Relaxed surfaces of PdIr5RhMn5V (I4mm)

Miller indices refer to the conventional cell with roughly a = 2.7 Å, c = 47.5 Å. A slab's termination, or an adsorbate's site, needn't be the most stable one. Unless it was free, the lattice is the bulk crystal's, which may come from another functional.

A (001) slab (10 Ir, 10 Mn, 2 Pd, 2 Rh and 2 V atoms), relaxed in r2SCAN with the first 12 atoms held:
26
Lattice="3.8892 0 0 0 3.8892 0 0 0 36.1472" pbc="T T F"
Pd 0 0 6.064
Pd 1.945 1.945 6.064
Mn 1.945 0 7.867
Mn 0 1.945 7.867
Ir 0 0 9.714
Ir 1.945 1.945 9.714
Mn 1.945 0 11.506
Mn 0 1.945 11.506
Ir 0 0 13.304
Ir 1.945 1.945 13.304
Mn 1.945 0 15.103
Mn 0 1.945 15.103
Ir 0 0 16.906
Ir 1.945 1.945 16.906
Mn 1.945 0 18.703
Mn 0 1.945 18.703
Ir 0 0 20.497
Ir 1.945 1.945 20.497
Mn 1.945 0 22.302
Mn 0 1.945 22.302
Ir 0 0 24.157
Ir 1.945 1.945 24.157
V 1.945 0 25.932
V 0 1.945 25.932
Rh 0 0 27.58
Rh 1.945 1.945 27.58

A (001) slab with N added as an adsorbate (40 Ir, 40 Mn, 1 N, 8 Pd, 8 Rh and 8 V atoms, net moment 1.7 μB), relaxed in r2SCAN with the first 48 atoms held:
105
Lattice="0 7.7785 0 -7.7785 -3.8892 0 0 0 36.1472" pbc="T T F"
Pd -5.834 -1.945 6.064
Pd -3.889 0 6.064
Pd 0 0 6.064
Pd -5.834 1.945 6.064
Pd -1.945 1.945 6.064
Pd -3.889 3.889 6.064
Pd 0 3.889 6.064
Pd -1.945 5.834 6.064
Mn -3.889 -1.945 7.867
Mn -5.834 0 7.867
Mn -1.945 0 7.867
Mn -3.889 1.945 7.867
Mn 0 1.945 7.867
Mn -5.834 3.889 7.867
Mn -1.945 3.889 7.867
Mn 0 5.834 7.867
Ir -5.834 -1.945 9.714
Ir -3.889 0 9.714
Ir 0 0 9.714
Ir -5.834 1.945 9.714
Ir -1.945 1.945 9.714
Ir -3.889 3.889 9.714
Ir 0 3.889 9.714
Ir -1.945 5.834 9.714
Mn -3.889 -1.945 11.506
Mn -5.834 0 11.506
Mn -1.945 0 11.506
Mn -3.889 1.945 11.506
Mn 0 1.945 11.506
Mn -5.834 3.889 11.506
Mn -1.945 3.889 11.506
Mn 0 5.834 11.506
Ir -5.834 -1.945 13.304
Ir -3.889 0 13.304
Ir 0 0 13.304
Ir -5.834 1.945 13.304
Ir -1.945 1.945 13.304
Ir -3.889 3.889 13.304
Ir 0 3.889 13.304
Ir -1.945 5.834 13.304
Mn -3.889 -1.945 15.103
Mn -5.834 0 15.103
Mn -1.945 0 15.103
Mn -3.889 1.945 15.103
Mn 0 1.945 15.103
Mn -5.834 3.889 15.103
Mn -1.945 3.889 15.103
Mn 0 5.834 15.103
Ir -5.834 -1.945 16.903
Ir -3.889 0 16.902
Ir 0 0 16.903
Ir -5.834 1.945 16.902
Ir -1.945 1.945 16.902
Ir -3.889 3.889 16.902
Ir 0 3.889 16.903
Ir -1.944 5.834 16.903
Mn -3.889 -1.945 18.699
Mn -5.833 0.001 18.701
Mn -1.945 0.001 18.701
Mn -3.889 1.945 18.7
Mn 0 1.945 18.7
Mn -5.833 3.889 18.701
Mn -1.945 3.889 18.701
Mn 0 5.834 18.7
Ir -5.832 -1.945 20.493
Ir -3.889 -0.001 20.495
Ir 0 0 20.493
Ir -5.834 1.945 20.495
Ir -1.944 1.945 20.495
Ir -3.889 3.89 20.495
Ir 0 3.889 20.493
Ir -1.946 5.834 20.493
Mn -7.773 -1.945 22.29
Mn -3.889 -1.945 22.3
Mn -5.832 -0.004 22.298
Mn -1.946 -0.004 22.298
Mn -3.889 1.945 22.291
Mn -5.832 3.893 22.298
Mn -1.946 3.893 22.298
Mn -0.006 5.834 22.29
Ir -5.837 1.945 24.147
Ir -1.941 1.945 24.147
Ir -5.84 -1.945 24.181
Ir -3.889 -0.004 24.163
Ir 0 0 24.163
Ir -3.889 3.893 24.163
Ir 0 3.889 24.163
Ir -1.938 5.834 24.181
V -3.889 -1.945 25.927
V -5.847 -0.014 25.937
V -1.932 -0.014 25.937
V -7.727 1.945 25.899
V -3.889 1.945 25.856
V -0.052 1.945 25.899
V -5.847 3.903 25.937
V -1.932 3.903 25.937
Rh 0 0 27.596
Rh -5.816 1.945 27.588
Rh -1.962 1.945 27.588
Rh 0 3.889 27.596
Rh -5.919 -1.945 27.692
Rh -3.889 0.082 27.687
Rh -3.889 3.807 27.687
Rh -1.86 5.834 27.692
N -3.889 -1.945 27.82

A (001) slab with O added as an adsorbate (40 Ir, 40 Mn, 1 O, 8 Pd, 8 Rh and 8 V atoms, net moment 0.8 μB), relaxed in r2SCAN with the first 48 atoms held:
105
Lattice="0 7.7785 0 -7.7785 -3.8892 0 0 0 36.1472" pbc="T T F"
Pd -5.834 -1.945 6.064
Pd -3.889 0 6.064
Pd 0 0 6.064
Pd -5.834 1.945 6.064
Pd -1.945 1.945 6.064
Pd -3.889 3.889 6.064
Pd 0 3.889 6.064
Pd -1.945 5.834 6.064
Mn -3.889 -1.945 7.867
Mn -5.834 0 7.867
Mn -1.945 0 7.867
Mn -3.889 1.945 7.867
Mn 0 1.945 7.867
Mn -5.834 3.889 7.867
Mn -1.945 3.889 7.867
Mn 0 5.834 7.867
Ir -5.834 -1.945 9.714
Ir -3.889 0 9.714
Ir 0 0 9.714
Ir -5.834 1.945 9.714
Ir -1.945 1.945 9.714
Ir -3.889 3.889 9.714
Ir 0 3.889 9.714
Ir -1.945 5.834 9.714
Mn -3.889 -1.945 11.506
Mn -5.834 0 11.506
Mn -1.945 0 11.506
Mn -3.889 1.945 11.506
Mn 0 1.945 11.506
Mn -5.834 3.889 11.506
Mn -1.945 3.889 11.506
Mn 0 5.834 11.506
Ir -5.834 -1.945 13.304
Ir -3.889 0 13.304
Ir 0 0 13.304
Ir -5.834 1.945 13.304
Ir -1.945 1.945 13.304
Ir -3.889 3.889 13.304
Ir 0 3.889 13.304
Ir -1.945 5.834 13.304
Mn -3.889 -1.945 15.103
Mn -5.834 0 15.103
Mn -1.945 0 15.103
Mn -3.889 1.945 15.103
Mn 0 1.945 15.103
Mn -5.834 3.889 15.103
Mn -1.945 3.889 15.103
Mn 0 5.834 15.103
Ir -5.834 -1.945 16.902
Ir -3.89 0 16.902
Ir 0 0 16.902
Ir -5.834 1.945 16.902
Ir -1.945 1.945 16.903
Ir -3.889 3.889 16.902
Ir 0 3.889 16.902
Ir -1.945 5.834 16.903
Mn -7.778 -1.945 18.699
Mn -3.89 -1.945 18.699
Mn -5.834 0 18.7
Mn -1.943 0 18.699
Mn -7.778 1.945 18.699
Mn -3.89 1.945 18.699
Mn -5.834 3.889 18.698
Mn -1.946 3.889 18.699
Ir -5.834 -1.947 20.494
Ir -3.888 0 20.49
Ir -5.834 1.947 20.494
Ir -1.945 1.945 20.491
Ir -7.776 3.889 20.496
Ir -3.892 3.889 20.496
Ir -0.001 3.889 20.49
Ir -1.945 5.834 20.491
Mn -5.834 0 22.286
Mn -1.941 0 22.294
Mn -3.886 1.945 22.294
Mn -0.003 1.945 22.294
Mn -5.834 3.889 22.3
Mn -1.949 3.889 22.294
Mn -3.886 5.834 22.294
Mn -0.003 5.834 22.294
Ir -5.834 -1.937 24.149
Ir -3.878 0 24.134
Ir -5.834 1.937 24.149
Ir -0.011 3.889 24.134
Ir -0.012 0 24.16
Ir -1.945 1.945 24.168
Ir -3.877 3.889 24.16
Ir -1.945 5.834 24.168
V -5.834 0 25.844
V -0.002 1.892 25.928
V -3.887 1.997 25.928
V -5.834 3.889 25.875
V -3.888 5.782 25.928
V -0.002 5.886 25.928
V -2.039 0 25.965
V -1.85 3.89 25.965
Rh -7.64 0 27.552
Rh -4.028 0 27.552
Rh -0.02 0 27.647
Rh -1.944 1.945 27.575
Rh -3.869 3.89 27.647
Rh -1.945 5.834 27.575
Rh -5.834 -2.023 27.682
Rh -5.834 2.023 27.683
O -5.834 3.89 28.586

A (001) slab (40 Ir, 40 Mn, 8 Pd, 8 Rh and 8 V atoms, net moment 1.4 μB), relaxed in r2SCAN with the first 48 atoms held:
104
Lattice="0 7.7785 0 -7.7785 -3.8892 0 0 0 36.1472" pbc="T T F"
Pd -5.834 -1.945 6.064
Pd -3.889 0 6.064
Pd 0 0 6.064
Pd -5.834 1.945 6.064
Pd -1.945 1.945 6.064
Pd -3.889 3.889 6.064
Pd 0 3.889 6.064
Pd -1.945 5.834 6.064
Mn -3.889 -1.945 7.867
Mn -5.834 0 7.867
Mn -1.945 0 7.867
Mn -3.889 1.945 7.867
Mn 0 1.945 7.867
Mn -5.834 3.889 7.867
Mn -1.945 3.889 7.867
Mn 0 5.834 7.867
Ir -5.834 -1.945 9.714
Ir -3.889 0 9.714
Ir 0 0 9.714
Ir -5.834 1.945 9.714
Ir -1.945 1.945 9.714
Ir -3.889 3.889 9.714
Ir 0 3.889 9.714
Ir -1.945 5.834 9.714
Mn -3.889 -1.945 11.506
Mn -5.834 0 11.506
Mn -1.945 0 11.506
Mn -3.889 1.945 11.506
Mn 0 1.945 11.506
Mn -5.834 3.889 11.506
Mn -1.945 3.889 11.506
Mn 0 5.834 11.506
Ir -5.834 -1.945 13.304
Ir -3.889 0 13.304
Ir 0 0 13.304
Ir -5.834 1.945 13.304
Ir -1.945 1.945 13.304
Ir -3.889 3.889 13.304
Ir 0 3.889 13.304
Ir -1.945 5.834 13.304
Mn -3.889 -1.945 15.103
Mn -5.834 0 15.103
Mn -1.945 0 15.103
Mn -3.889 1.945 15.103
Mn 0 1.945 15.103
Mn -5.834 3.889 15.103
Mn -1.945 3.889 15.103
Mn 0 5.834 15.103
Ir -5.834 -1.945 16.904
Ir -3.889 0 16.904
Ir 0 0 16.904
Ir -5.834 1.945 16.904
Ir -1.945 1.945 16.904
Ir -3.889 3.889 16.904
Ir 0 3.889 16.904
Ir -1.945 5.834 16.904
Mn -3.889 -1.944 18.701
Mn -5.834 0 18.701
Mn -1.945 0 18.701
Mn -3.889 1.944 18.701
Mn 0 1.945 18.701
Mn -5.834 3.889 18.7
Mn -1.945 3.889 18.701
Mn 0 5.834 18.701
Ir -5.834 -1.945 20.495
Ir -3.889 0 20.496
Ir 0 0 20.495
Ir -5.834 1.945 20.495
Ir -1.945 1.945 20.497
Ir -3.89 3.889 20.495
Ir 0 3.889 20.496
Ir -1.945 5.834 20.497
Mn -3.889 -1.945 22.298
Mn -5.834 0 22.3
Mn -1.944 0 22.301
Mn -3.889 1.945 22.298
Mn 0 1.944 22.298
Mn -5.834 3.889 22.299
Mn -1.945 3.889 22.301
Mn 0 5.834 22.298
Ir -1.945 1.945 24.146
Ir -1.945 5.834 24.146
Ir -7.778 -3.889 24.152
Ir -5.834 -1.945 24.155
Ir -3.889 0 24.152
Ir -5.834 1.945 24.155
Ir -3.89 3.889 24.152
Ir 0 3.889 24.152
V -7.763 -1.944 25.917
V -3.904 -1.944 25.917
V -5.834 0 25.942
V -1.943 0 25.947
V -7.763 1.944 25.917
V -3.904 1.944 25.917
V -5.834 3.889 25.943
V -1.946 3.89 25.947
Rh -5.834 -1.945 27.586
Rh -7.775 0 27.577
Rh -3.893 0 27.577
Rh -5.834 1.944 27.587
Rh -1.944 1.945 27.569
Rh -7.774 3.89 27.577
Rh -3.893 3.89 27.577
Rh -1.945 5.834 27.569
